Relaxed crystal structures

La9B3C6I5 (Pmmn), relaxed in r2SCAN:
{"group": "Pmmn", "origin": 2, "cell": {"a": 3.988, "b": 33.889, "c": 8.29}, "sites": [["La", "2a", 0.25, 0.25, 0.0694], ["La", "4e", 0.25, 0.1939, 0.4489], ["La", "4e", 0.25, 0.5091, 0.6836], ["La", "4e", 0.25, 0.5952, 0.422], ["La", "4e", 0.25, 0.6349, 0.8334], ["B", "2b", 0.25, 0.75, 0.7204], ["B", "4e", 0.25, 0.0803, 0.3727], ["C", "4e", 0.25, 0.0437, 0.4704], ["C", "4e", 0.25, 0.1239, 0.3686], ["C", "4e", 0.25, 0.7074, 0.7614], ["I", "2b", 0.25, 0.75, 0.288], ["I", "4e", 0.25, 0.1527, 0.8329], ["I", "4e", 0.25, 0.5487, 0.0699]]}

Mo2BC (Cmcm), relaxed in PBEsol:
{"group": "Cmcm", "cell": {"a": 3.079, "b": 17.349, "c": 3.047}, "sites": [["Mo", "4c", 0, 0.072, 0.25], ["Mo", "4c", 0, 0.3146, 0.25], ["B", "4c", 0, 0.4716, 0.25], ["C", "4c", 0, 0.1914, 0.25]]}

TaMoBC (Cmcm), relaxed in r2SCAN:
{"group": "Cmcm", "cell": {"a": 3.134, "b": 17.596, "c": 3.11}, "sites": [["Mo", "4c", 0, 0.0688, 0.25], ["Ta", "4c", 0, 0.3174, 0.25], ["B", "4c", 0, 0.4701, 0.25], ["C", "4c", 0, 0.1915, 0.25]]}

ThB2C2 (P4/mbm), relaxed in r2SCAN:
{"group": "P4/mbm", "cell": {"a": 5.393, "c": 3.827}, "sites": [["Th", "2a", 0, 0, 0], ["B", "4h", 0.3636, 0.8636, 0.5], ["C", "4h", 0.1615, 0.6615, 0.5]]}

LiThB4C4 (P4/mnc), relaxed in r2SCAN:
{"group": "P4/mnc", "cell": {"a": 5.336, "c": 7.361}, "sites": [["Th", "2a", 0, 0, 0], ["Li", "2b", 0, 0, 0.5], ["B", "8g", 0.3623, 0.8623, 0.25], ["C", "8g", 0.1614, 0.6614, 0.25]]}

CaThB4C4 (P4/mnc), relaxed in r2SCAN:
{"group": "P4/mnc", "cell": {"a": 5.359, "c": 7.566}, "sites": [["Th", "2a", 0, 0, 0], ["Ca", "2b", 0, 0, 0.5], ["B", "8g", 0.3632, 0.8632, 0.25], ["C", "8g", 0.162, 0.662, 0.25]]}

CaUB4C4 (P4/mnc), relaxed in r2SCAN:
{"group": "P4/mnc", "cell": {"a": 5.345, "c": 7.419}, "sites": [["U", "2a", 0, 0, 0], ["Ca", "2b", 0, 0, 0.5], ["B", "8g", 0.3632, 0.8632, 0.25], ["C", "8g", 0.1621, 0.6621, 0.25]]}

LaB2C2 (P4/mbm), relaxed in PBEsol:
{"group": "P4/mbm", "cell": {"a": 5.379, "c": 3.914}, "sites": [["La", "2a", 0, 0, 0], ["B", "4h", 0.3627, 0.8627, 0.5], ["C", "4h", 0.1615, 0.6615, 0.5]]}

Ca2ThB6C6 (Pbam), relaxed in PBEsol:
{"group": "Pbam", "cell": {"a": 5.353, "b": 16.042, "c": 3.698}, "sites": [["Th", "2a", 0, 0, 0], ["Ca", "4g", -0.0035, 0.3314, 0], ["B", "4h", 0.3616, 0.2868, 0.5], ["B", "4h", 0.3609, 0.6226, 0.5], ["B", "4h", 0.3656, 0.9534, 0.5], ["C", "4h", 0.159, 0.2213, 0.5], ["C", "4h", 0.1641, 0.5532, 0.5], ["C", "4h", 0.1605, 0.8873, 0.5]]}

Ca4ThB10C10 (P4/m), relaxed in r2SCAN:
{"group": "P4/m", "cell": {"a": 11.963, "c": 3.752}, "sites": [["Th", "1a", 0, 0, 0], ["Th", "1c", 0.5, 0.5, 0], ["Ca", "4j", 0.4003, 0.8036, 0], ["Ca", "4j", 0.3033, 0.1013, 0], ["B", "4k", 0.3177, 0.2712, 0.5], ["B", "4k", 0.716, 0.0735, 0.5], ["B", "4k", 0.1185, 0.8695, 0.5], ["B", "4k", 0.5163, 0.6752, 0.5], ["B", "4k", 0.9172, 0.4725, 0.5], ["C", "4k", 0.1973, 0.2334, 0.5], ["C", "4k", 0.5966, 0.0318, 0.5], ["C", "4k", 0.9954, 0.8329, 0.5], ["C", "4k", 0.3963, 0.6305, 0.5], ["C", "4k", 0.7971, 0.4323, 0.5]]}

Sr4ThB10C10 (P4/m), relaxed in PBEsol:
{"group": "P4/m", "cell": {"a": 12.035, "c": 3.919}, "sites": [["Th", "1a", 0, 0, 0], ["Th", "1c", 0.5, 0.5, 0], ["Sr", "4j", 0.4008, 0.8013, 0], ["Sr", "4j", 0.3011, 0.1006, 0], ["B", "4k", 0.3175, 0.2713, 0.5], ["B", "4k", 0.7162, 0.0734, 0.5], ["B", "4k", 0.1174, 0.8709, 0.5], ["B", "4k", 0.5164, 0.6734, 0.5], ["B", "4k", 0.9167, 0.4724, 0.5], ["C", "4k", 0.1966, 0.2328, 0.5], ["C", "4k", 0.5962, 0.0316, 0.5], ["C", "4k", 0.995, 0.8342, 0.5], ["C", "4k", 0.3967, 0.6295, 0.5], ["C", "4k", 0.796, 0.4321, 0.5]]}

Ca2PaB6C6 (Pbam), relaxed in PBEsol:
{"group": "Pbam", "cell": {"a": 5.335, "b": 16.006, "c": 3.573}, "sites": [["Pa", "2a", 0, 0, 0], ["Ca", "4g", -0.0047, 0.3326, 0], ["B", "4h", 0.3622, 0.287, 0.5], ["B", "4h", 0.3631, 0.6222, 0.5], ["B", "4h", 0.3651, 0.9543, 0.5], ["C", "4h", 0.1594, 0.2215, 0.5], ["C", "4h", 0.1674, 0.5525, 0.5], ["C", "4h", 0.1597, 0.8883, 0.5]]}
